Relaxed structures: I4/mmm Mn2Au(001) on P-4m2 CdZnTe2(100) [zincblende (110)]

8 cells of Mn2Au(001) on 3 of CdZnTe2(100), with [010] along [001]; the film is strained by +0.5% and −3.5% in the plane and +1.7% along its normal. The learned potential PET-MAD placed the film on the substrate, for up to three pairs of terminations. DFT then relaxed up to 6 Å on each side of the interface, with the rest of the substrate held and the rest of the film rigid, and the same atoms of each slab alone.

The interface (24 Au, 15 Cd, 48 Mn, 30 Te and 15 Zn atoms), relaxed in r2SCAN+rVV10:
132
Lattice="0 6.3806 0 -13.2915 0 0 0 0 48" pbc="T T F"
Te -11.08 4.465 7.441
Te -6.65 4.465 7.441
Te -2.219 4.465 7.441
Cd -8.865 5.92 8.16
Cd -4.434 5.92 8.16
Cd -0.004 5.92 8.16
Zn -11.079 3.23 9.747
Zn -6.648 3.23 9.747
Zn -2.218 3.23 9.747
Te -8.864 1.747 9.806
Te -4.434 1.747 9.806
Te -0.003 1.747 9.806
Cd -8.861 0 12.01
Cd -4.431 0 12.01
Cd 0 0 12.01
Te -11.076 4.653 12.01
Te -6.646 4.653 12.01
Te -2.215 4.653 12.01
Te -8.861 1.727 14.225
Te -4.431 1.727 14.225
Te 0 1.727 14.225
Zn -11.076 3.19 14.225
Zn -6.646 3.19 14.225
Zn -2.215 3.19 14.225
Cd -8.861 0 16.441
Cd -4.431 0 16.441
Cd 0 0 16.441
Te -11.076 4.653 16.441
Te -6.646 4.653 16.441
Te -2.215 4.653 16.441
Te -8.861 1.727 18.656
Te -4.431 1.727 18.656
Te 0 1.727 18.656
Zn -11.076 3.19 18.656
Zn -6.646 3.19 18.656
Zn -2.215 3.19 18.656
Cd -8.861 0 20.871
Cd -4.431 0 20.871
Cd 0 0 20.871
Te -11.076 4.653 20.871
Te -6.646 4.653 20.871
Te -2.215 4.653 20.871
Te -8.867 1.783 23.034
Te -4.418 1.783 23.033
Te -13.289 1.689 23.137
Zn -11.087 3.196 23.094
Zn -6.643 3.205 23.069
Zn -2.199 3.197 23.094
Te -6.638 4.787 25.145
Cd -8.96 6.316 25.073
Cd -4.317 6.319 25.074
Cd -13.282 6.186 25.225
Te -11.056 4.483 25.418
Te -2.219 4.488 25.416
Te -9.548 1.284 27.632
Te -3.717 1.284 27.631
Te -13.279 1.315 27.712
Zn -6.631 4.322 27.767
Zn -9.612 4.397 27.828
Zn -3.653 4.397 27.827
Mn -11.561 2.966 29.115
Mn -1.704 2.965 29.115
Mn -11.537 5.958 29.096
Mn -1.729 5.959 29.097
Mn -8.066 2.859 29.243
Mn -5.197 2.859 29.243
Mn -8.107 6.005 29.233
Mn -5.157 6.005 29.234
Mn -13.278 4.47 30.439
Mn -13.278 1.253 30.542
Mn -9.923 4.442 30.529
Mn -3.341 4.442 30.529
Mn -6.632 1.243 30.612
Mn -9.915 1.267 30.572
Mn -3.349 1.267 30.572
Mn -6.632 4.453 30.601
Au -11.63 2.87 31.948
Au -1.635 2.87 31.948
Au -11.617 6.035 31.947
Au -1.648 6.035 31.947
Au -8.294 2.858 32.026
Au -4.97 2.858 32.026
Au -8.309 6.038 32.022
Au -4.956 6.038 32.023
Mn -13.278 1.258 33.414
Mn -9.97 1.264 33.434
Mn -3.294 1.264 33.435
Mn -9.973 4.447 33.439
Mn -3.291 4.447 33.439
Mn -13.278 4.455 33.426
Mn -6.632 1.254 33.456
Mn -6.632 4.455 33.458
Mn -11.617 2.856 34.799
Mn -8.294 2.856 34.799
Mn -4.971 2.856 34.799
Mn -1.648 2.856 34.799
Mn -11.617 6.046 34.799
Mn -8.294 6.046 34.799
Mn -4.971 6.046 34.799
Mn -1.648 6.046 34.799
Au -13.278 1.26 36.249
Au -9.955 1.26 36.249
Au -6.632 1.26 36.249
Au -3.309 1.26 36.249
Au -13.278 4.451 36.249
Au -9.955 4.451 36.249
Au -6.632 4.451 36.249
Au -3.309 4.451 36.249
Mn -11.617 2.856 37.698
Mn -8.294 2.856 37.698
Mn -4.971 2.856 37.698
Mn -1.648 2.856 37.698
Mn -11.617 6.046 37.698
Mn -8.294 6.046 37.698
Mn -4.971 6.046 37.698
Mn -1.648 6.046 37.698
Mn -13.278 1.26 39.096
Mn -9.955 1.26 39.096
Mn -6.632 1.26 39.096
Mn -3.309 1.26 39.096
Mn -13.278 4.451 39.096
Mn -9.955 4.451 39.096
Mn -6.632 4.451 39.096
Mn -3.309 4.451 39.096
Au -11.617 2.856 40.545
Au -8.294 2.856 40.545
Au -4.971 2.856 40.545
Au -1.648 2.856 40.545
Au -11.617 6.046 40.545
Au -8.294 6.046 40.545
Au -4.971 6.046 40.545
Au -1.648 6.046 40.545

The strained slab of I4/mmm Mn2Au(001) alone (24 Au and 48 Mn atoms), relaxed in r2SCAN+rVV10:
72
Lattice="0 6.3806 0 -13.2915 0 0 0 0 25.6" pbc="T T F"
Mn -11.617 2.861 7.088
Mn -8.294 2.861 7.088
Mn -4.971 2.861 7.088
Mn -1.648 2.861 7.088
Mn -11.617 6.051 7.088
Mn -8.294 6.051 7.088
Mn -4.971 6.051 7.088
Mn -1.648 6.051 7.088
Mn -13.278 1.266 8.445
Mn -9.955 1.266 8.445
Mn -6.632 1.266 8.445
Mn -3.309 1.266 8.445
Mn -13.278 4.456 8.445
Mn -9.955 4.456 8.445
Mn -6.632 4.456 8.445
Mn -3.309 4.456 8.445
Au -11.617 2.861 9.943
Au -8.294 2.861 9.943
Au -4.971 2.861 9.943
Au -1.648 2.861 9.943
Au -11.617 6.051 9.943
Au -8.294 6.051 9.943
Au -4.971 6.051 9.943
Au -1.648 6.051 9.943
Mn -13.278 1.266 11.396
Mn -9.955 1.266 11.396
Mn -6.632 1.266 11.396
Mn -3.309 1.266 11.396
Mn -13.278 4.456 11.396
Mn -9.955 4.456 11.396
Mn -6.632 4.456 11.396
Mn -3.309 4.456 11.396
Mn -11.617 2.861 12.774
Mn -8.294 2.861 12.774
Mn -4.971 2.861 12.774
Mn -1.648 2.861 12.774
Mn -11.617 6.051 12.774
Mn -8.294 6.051 12.774
Mn -4.971 6.051 12.774
Mn -1.648 6.051 12.774
Au -13.278 1.266 14.223
Au -9.955 1.266 14.223
Au -6.632 1.266 14.223
Au -3.309 1.266 14.223
Au -13.278 4.456 14.223
Au -9.955 4.456 14.223
Au -6.632 4.456 14.223
Au -3.309 4.456 14.223
Mn -11.617 2.861 15.673
Mn -8.294 2.861 15.673
Mn -4.971 2.861 15.673
Mn -1.648 2.861 15.673
Mn -11.617 6.051 15.673
Mn -8.294 6.051 15.673
Mn -4.971 6.051 15.673
Mn -1.648 6.051 15.673
Mn -13.278 1.266 17.07
Mn -9.955 1.266 17.07
Mn -6.632 1.266 17.07
Mn -3.309 1.266 17.07
Mn -13.278 4.456 17.07
Mn -9.955 4.456 17.07
Mn -6.632 4.456 17.07
Mn -3.309 4.456 17.07
Au -11.617 2.861 18.52
Au -8.294 2.861 18.52
Au -4.971 2.861 18.52
Au -1.648 2.861 18.52
Au -11.617 6.051 18.52
Au -8.294 6.051 18.52
Au -4.971 6.051 18.52
Au -1.648 6.051 18.52

The interface (24 Au, 15 Cd, 48 Mn, 30 Te and 15 Zn atoms), relaxed in r2SCAN+rVV10:
132
Lattice="0 6.3806 0 -13.2915 0 0 0 0 48" pbc="T T F"
Te -8.863 1.645 7.269
Te -4.432 1.645 7.269
Te -0.002 1.645 7.269
Zn -11.079 2.778 8.058
Zn -6.649 2.778 8.058
Zn -2.219 2.778 8.058
Cd -13.29 0.088 9.613
Cd -8.86 0.088 9.613
Cd -4.429 0.088 9.613
Te -11.077 4.718 9.783
Te -6.646 4.718 9.783
Te -2.216 4.718 9.783
Te -8.861 1.727 11.938
Te -4.431 1.727 11.938
Te 0 1.727 11.938
Zn -11.076 3.19 11.938
Zn -6.646 3.19 11.938
Zn -2.215 3.19 11.938
Cd -8.861 0 14.153
Cd -4.431 0 14.153
Cd 0 0 14.153
Te -11.076 4.653 14.153
Te -6.646 4.653 14.153
Te -2.215 4.653 14.153
Te -8.861 1.727 16.368
Te -4.431 1.727 16.368
Te 0 1.727 16.368
Zn -11.076 3.19 16.368
Zn -6.646 3.19 16.368
Zn -2.215 3.19 16.368
Cd -8.861 0 18.584
Cd -4.431 0 18.584
Cd 0 0 18.584
Te -11.076 4.653 18.584
Te -6.646 4.653 18.584
Te -2.215 4.653 18.584
Te -8.861 1.727 20.799
Te -4.431 1.727 20.799
Te 0 1.727 20.799
Zn -11.076 3.19 20.799
Zn -6.646 3.19 20.799
Zn -2.215 3.19 20.799
Te -11.063 4.714 22.941
Te -6.642 4.713 22.941
Cd -4.358 6.301 22.942
Cd -0.054 6.304 22.945
Cd -8.852 0.064 23.072
Te -2.206 4.516 23.087
Zn -11.192 3.168 25.033
Zn -6.505 3.168 25.033
Te -8.848 1.918 25.157
Zn -2.203 2.924 25.244
Te -13.254 1.494 25.256
Te -4.443 1.492 25.253
Te -11.676 4.109 27.531
Te -6.015 4.11 27.528
Cd -11.956 0.804 27.733
Cd -8.842 0.752 27.699
Cd -5.729 0.804 27.734
Te -2.198 4.061 27.734
Mn -3.901 2.465 29.284
Mn -0.489 2.467 29.282
Mn -3.878 5.618 29.31
Mn -0.514 5.617 29.308
Mn -10.427 2.506 29.386
Mn -7.257 2.506 29.386
Mn -10.379 5.59 29.397
Mn -7.306 5.591 29.398
Mn -2.198 0.871 30.6
Mn -12.171 0.845 30.677
Mn -5.514 0.845 30.679
Mn -8.843 0.872 30.7
Mn -2.198 4.025 30.749
Mn -8.843 4.033 30.76
Mn -12.158 4.054 30.771
Mn -5.529 4.054 30.774
Au -3.853 2.421 32.144
Au -0.54 2.421 32.143
Au -3.836 5.661 32.144
Au -0.557 5.661 32.143
Au -10.515 2.432 32.181
Au -7.171 2.431 32.182
Au -10.499 5.655 32.181
Au -7.188 5.656 32.182
Mn -12.177 0.846 33.616
Mn -5.508 0.846 33.615
Mn -8.843 0.855 33.632
Mn -2.197 0.856 33.623
Mn -12.177 4.046 33.612
Mn -8.843 4.038 33.616
Mn -5.508 4.046 33.612
Mn -2.197 4.037 33.603
Mn -10.504 2.447 34.978
Mn -7.181 2.447 34.978
Mn -3.858 2.447 34.978
Mn -0.536 2.447 34.978
Mn -10.504 5.637 34.978
Mn -7.181 5.637 34.978
Mn -3.858 5.637 34.978
Mn -0.536 5.637 34.978
Au -12.166 0.852 36.427
Au -8.843 0.852 36.427
Au -5.52 0.852 36.427
Au -2.197 0.852 36.427
Au -12.166 4.042 36.427
Au -8.843 4.042 36.427
Au -5.52 4.042 36.427
Au -2.197 4.042 36.427
Mn -10.504 2.447 37.877
Mn -7.181 2.447 37.877
Mn -3.858 2.447 37.877
Mn -0.536 2.447 37.877
Mn -10.504 5.637 37.877
Mn -7.181 5.637 37.877
Mn -3.858 5.637 37.877
Mn -0.536 5.637 37.877
Mn -12.166 0.852 39.274
Mn -8.843 0.852 39.274
Mn -5.52 0.852 39.274
Mn -2.197 0.852 39.274
Mn -12.166 4.042 39.274
Mn -8.843 4.042 39.274
Mn -5.52 4.042 39.274
Mn -2.197 4.042 39.274
Au -10.504 2.447 40.724
Au -7.181 2.447 40.724
Au -3.858 2.447 40.724
Au -0.536 2.447 40.724
Au -10.504 5.637 40.724
Au -7.181 5.637 40.724
Au -3.858 5.637 40.724
Au -0.536 5.637 40.724
